Relaxed crystal structures

InGeF6 (R-3), relaxed in r2SCAN+rVV10:
{"group": "R-3", "cell": {"a": 5.063, "c": 29.475}, "sites": [["In", "6c", 0, 0, 0.2497], ["Ge", "3a", 0, 0, 0], ["Ge", "3b", 0, 0, 0.5], ["F", "18f", 0.0052, 0.3481, 0.2162], ["F", "18f", 0.0203, 0.6244, 0.6321]]}

GeF3 (R-3), relaxed in r2SCAN+rVV10:
{"group": "R-3", "cell": {"a": 5.031, "c": 14.166}, "sites": [["Ge", "3a", 0, 0, 0], ["Ge", "3b", 0, 0, 0.5], ["F", "18f", 0.712, 0.7037, 0.0739]]}

InGeI4F2 (P3), relaxed in r2SCAN+rVV10:
{"group": "P3", "cell": {"a": 7.49, "c": 10.875}, "sites": [["Ge", "1a", 0, 0, 0.011], ["Ge", "1a", 0, 0, 0.4458], ["In", "1b", "1/3", "2/3", 0.2638], ["In", "1c", "2/3", "1/3", 0.7668], ["I", "3d", 0.3562, 1.0167, 0.1563], ["I", "3d", 0.6658, -0.0195, 0.8468], ["I", "1b", "1/3", "2/3", 0.5109], ["I", "1c", "2/3", "1/3", 0.5218], ["F", "3d", 0.2115, 0.2116, 0.3916], ["F", "1a", 0, 0, 0.601]]}

In2Ge3Se2Cl2 (P-3m1), relaxed in r2SCAN+rVV10:
{"group": "P-3m1", "cell": {"a": 3.992, "c": 17.44}, "sites": [["Ge", "2d", "1/3", "2/3", 0.0239], ["In", "2d", "1/3", "2/3", 0.174], ["Se", "2c", 0, 0, 0.2468], ["Cl", "2d", "1/3", "2/3", 0.4194], ["Ge", "1b", 0, 0, 0.5]]}

InGe4SeBr2 (P-3m1), relaxed in r2SCAN+rVV10:
{"group": "P-3m1", "cell": {"a": 4.004, "c": 30.952}, "sites": [["Ge", "2d", "1/3", "2/3", 0.0131], ["Ge", "2d", "1/3", "2/3", 0.0922], ["Ge", "2c", 0, 0, 0.1187], ["In", "2c", 0, 0, 0.2033], ["Se", "2d", "2/3", "1/3", 0.2442], ["Br", "2c", 0, 0, 0.3458], ["Ge", "2d", "2/3", "1/3", 0.3976], ["Br", "2d", "1/3", "2/3", 0.4495]]}

InGe4SeI2 (P-3m1), relaxed in r2SCAN+rVV10:
{"group": "P-3m1", "cell": {"a": 4.061, "c": 32.39}, "sites": [["Ge", "2d", "1/3", "2/3", 0.0122], ["Ge", "2d", "1/3", "2/3", 0.088], ["Ge", "2c", 0, 0, 0.1126], ["In", "2c", 0, 0, 0.1935], ["Se", "2d", "2/3", "1/3", 0.2317], ["I", "2c", 0, 0, 0.3339], ["Ge", "2d", "2/3", "1/3", 0.3901], ["I", "2d", "1/3", "2/3", 0.4464]]}

In4Ge3Se5I2 (P3m1), relaxed in r2SCAN+rVV10:
{"group": "P3m1", "cell": {"a": 4.055, "c": 28.519}, "sites": [["Se", "1a", 0, 0, 0], ["In", "1c", "2/3", "1/3", 0.0437], ["Ge", "1c", "2/3", "1/3", 0.1355], ["Ge", "1b", "1/3", "2/3", 0.1639], ["In", "1b", "1/3", "2/3", 0.2559], ["Se", "1a", 0, 0, 0.2988], ["Se", "1b", "1/3", "2/3", 0.4059], ["In", "1c", "2/3", "1/3", 0.4518], ["Se", "1a", 0, 0, 0.51], ["In", "1a", 0, 0, 0.5982], ["Se", "1b", "1/3", "2/3", 0.6409], ["I", "1a", 0, 0, 0.7567], ["Ge", "1b", "1/3", "2/3", 0.821], ["I", "1c", "2/3", "1/3", 0.8845]]}

In4Ge5Se4Br2 (R-3m), relaxed in r2SCAN+rVV10:
{"group": "R-3m", "cell": {"a": 4.013, "c": 89.337}, "sites": [["Ge", "3a", 0, 0, 0], ["Br", "6c", 0, 0, 0.3512], ["Se", "6c", 0, 0, 0.0531], ["In", "6c", 0, 0, 0.4005], ["Ge", "6c", 0, 0, 0.4298], ["Ge", "6c", 0, 0, 0.7724], ["In", "6c", 0, 0, 0.8017], ["Se", "6c", 0, 0, 0.1491]]}

In2Ge3Se2Cl2 (Cm), relaxed in r2SCAN+rVV10:
{"group": "Cm", "cell": {"a": 6.975, "b": 3.99, "c": 17.453, "beta": 89.67}, "sites": [["Ge", "2a", 0.3333, 0, 0.0239], ["Ge", "2a", 0.6664, 0, 0.9765], ["In", "2a", 0.3318, 0, 0.174], ["In", "2a", 0.6674, 0, 0.8265], ["Se", "2a", -0.0014, 0, 0.2462], ["Se", "2a", 0.0008, 0, 0.7542], ["Cl", "2a", 0.3294, 0, 0.4188], ["Cl", "2a", 0.667, 0, 0.5821], ["Ge", "2a", 0.0522, 0, 0.5011]]}

In4Ge5Se4Br2 (R-3m), relaxed in r2SCAN:
{"group": "R-3m", "cell": {"a": 4.036, "c": 91.79}, "sites": [["Ge", "3a", 0, 0, 0], ["Br", "6c", 0, 0, 0.3508], ["Se", "6c", 0, 0, 0.0546], ["In", "6c", 0, 0, 0.4016], ["Ge", "6c", 0, 0, 0.4303], ["Ge", "6c", 0, 0, 0.7725], ["In", "6c", 0, 0, 0.8012], ["Se", "6c", 0, 0, 0.1482]]}
